Relaxed point defects in BaTeSeSr2Be2O3 (R3)

Each is one defect in a periodic cell, named by the atoms that it adds and removes. Nearby atoms may have rearranged, and its site needn't be the most stable one. Unless it was free, the lattice is the bulk crystal's, which may come from another functional.

Be in place of one Te atom (Ba6Be13O18Se6Sr12Te5, charge -3, atomic moments summing to 0.3 μB), loosely relaxed in r2SCAN:
60
Lattice="4.8449 -8.3916 0 2.4224 1.3986 11.1073 -9.6897 -8.3916 0" pbc="T T T"
Ba -4.838 -8.413 0.002
Ba 4.821 -8.394 0.001
Ba -2.28 -12.51 0.094
Ba -0.003 -8.572 0.135
Ba -2.56 -4.121 0.117
Be 0.011 -11.191 1.995
Te -4.892 -11.197 2.094
Te -7.28 -7.042 2.092
Te -2.454 -7.017 2.117
Te 2.459 -6.972 2.137
Te 0.035 -2.792 2.099
Sr -2.306 -9.881 3.923
Sr -4.86 -5.463 3.922
Sr -4.817 -13.971 3.98
Sr 2.329 -9.88 3.974
Sr -7.263 -9.809 3.989
Sr -0.021 -5.591 3.994
Be -4.846 -11.191 5.7
O -3.303 -8.271 5.745
O -5.729 -7.146 5.73
O -0.89 -7.145 5.734
Be -7.257 -7.005 5.698
Be -2.426 -7.011 5.682
Be 2.426 -7.006 5.708
O -3.062 -5.61 5.736
O 1.784 -5.606 5.75
O 3.949 -4.053 5.743
O 1.522 -2.953 5.75
Be -0.01 -2.799 5.72
O 1.527 0.141 5.729
O -3.057 -14.001 5.775
Be -2.423 -12.599 5.832
O -0.895 -12.441 5.837
O -3.322 -11.354 5.752
Be 0.003 -11.195 5.757
O -5.485 -9.797 5.763
O -0.631 -9.797 5.819
Be -4.833 -8.398 5.771
Be 0.004 -8.396 5.831
Be 4.837 -8.397 5.808
O 1.537 -8.255 5.787
O 3.958 -7.132 5.763
Be -2.427 -4.212 5.833
Be 2.417 -4.205 5.805
O -0.895 -4.054 5.762
O -0.648 -1.404 5.78
O 1.529 -11.349 5.868
Sr -2.44 -9.805 7.51
Sr -4.824 -5.62 7.512
Sr 0.005 -5.599 7.53
Sr 2.413 -1.416 7.516
Sr 2.429 -9.789 7.571
Sr 4.832 -5.584 7.55
Se 4.914 -8.352 9.148
Se -2.427 -12.592 9.215
Se -4.864 -8.409 9.215
Se -0.062 -8.355 9.165
Se -2.427 -4.3 9.18
Se 2.412 -4.189 9.181
Ba 4.812 -2.846 11.098
